Relaxed crystal structures

Ca2PtPb (P4/mmm), relaxed in r2SCAN:
{"group": "P4/mmm", "cell": {"a": 3.478, "c": 8.309}, "sites": [["Ca", "2g", 0, 0, 0.2074], ["Pt", "1c", 0.5, 0.5, 0], ["Pb", "1d", 0.5, 0.5, 0.5]]}

SrCa2Pt (Pnma), relaxed in r2SCAN:
{"group": "Pnma", "cell": {"a": 7.921, "b": 9.79, "c": 6.688}, "sites": [["Ca", "8d", 0.1661, 0.0686, 0.3406], ["Sr", "4c", 0.0398, 0.25, 0.8641], ["Pt", "4c", 0.8797, 0.25, 0.4312]]}

Lu2YPt (Pnma), relaxed in r2SCAN:
{"group": "Pnma", "cell": {"a": 7, "b": 9.423, "c": 6.338}, "sites": [["Lu", "8d", 0.1753, 0.0611, 0.3225], ["Y", "4c", 0.024, 0.25, 0.8736], ["Pt", "4c", 0.8864, 0.25, 0.4417]]}

Y2PtGa (Amm2), relaxed in r2SCAN:
{"group": "Amm2", "cell": {"a": 4.391, "b": 3.808, "c": 10.925}, "sites": [["Y", "2a", 0, 0, 0.14], ["Y", "2b", 0.5, 0, 0.8583], ["Pt", "2a", 0, 0, 0.4221], ["Ga", "2b", 0.5, 0, 0.5752]]}

LaY2Pt (Pnma), relaxed in r2SCAN:
{"group": "Pnma", "cell": {"a": 7.186, "b": 10.038, "c": 6.589}, "sites": [["Y", "8d", 0.1695, 0.0654, 0.3231], ["La", "4c", 0.0324, 0.25, 0.8628], ["Pt", "4c", 0.8815, 0.25, 0.4297]]}

Lu2YPt (Pnma), relaxed in BEEF-vdW:
{"group": "Pnma", "cell": {"a": 7.027, "b": 9.425, "c": 6.409}, "sites": [["Lu", "8d", 0.1806, 0.0591, 0.3224], ["Y", "4c", 0.0198, 0.25, 0.8757], ["Pt", "4c", 0.8898, 0.25, 0.4444]]}

LuY2Pt (Pnma), relaxed in r2SCAN:
{"group": "Pnma", "cell": {"a": 7.002, "b": 9.611, "c": 6.457}, "sites": [["Y", "8d", 0.1781, 0.0624, 0.3163], ["Lu", "4c", 0.0314, 0.25, 0.8631], ["Pt", "4c", 0.8868, 0.25, 0.4591]]}

LuY2Pt (Pnma), relaxed in r2SCAN:
{"group": "Pnma", "cell": {"a": 9.611, "b": 3.718, "c": 12.242}, "sites": [["Lu", "4c", 0.0421, 0.25, 0.1136], ["Y", "4c", 0.2738, 0.25, 0.8253], ["Y", "4c", 0.4073, 0.25, 0.1059], ["Pt", "4c", 0.2847, 0.25, 0.5056]]}

Tb2LuPt (Pnma), relaxed in r2SCAN:
{"group": "Pnma", "cell": {"a": 9.537, "b": 3.733, "c": 12.187}, "sites": [["Lu", "4c", 0.0426, 0.25, 0.1141], ["Tb", "4c", 0.2739, 0.25, 0.8256], ["Tb", "4c", 0.4091, 0.25, 0.1063], ["Pt", "4c", 0.2829, 0.25, 0.5054]]}

LuY2Pt (Pna21), relaxed in r2SCAN:
{"group": "Pna2_1", "cell": {"a": 7.038, "b": 6.413, "c": 9.605}, "sites": [["Lu", "4a", 0.1755, 0.181, 0], ["Y", "4a", 0.0271, 0.6324, 0.1878], ["Y", "4a", 0.1738, 0.1773, 0.3745], ["Pt", "4a", 0.1149, 0.9443, 0.68]]}

LuY2Pt (P21/c), relaxed in r2SCAN:
{"group": "P2_1/n", "cell": {"a": 6.409, "b": 7.058, "c": 9.591, "beta": 86.27}, "sites": [["Lu", "4e", 0.3221, 0.1778, 0.0599], ["Y", "4e", 0.3228, 0.1715, 0.4346], ["Y", "4e", 0.8684, 0.0288, 0.2483], ["Pt", "4e", 0.4481, 0.886, 0.2335]]}
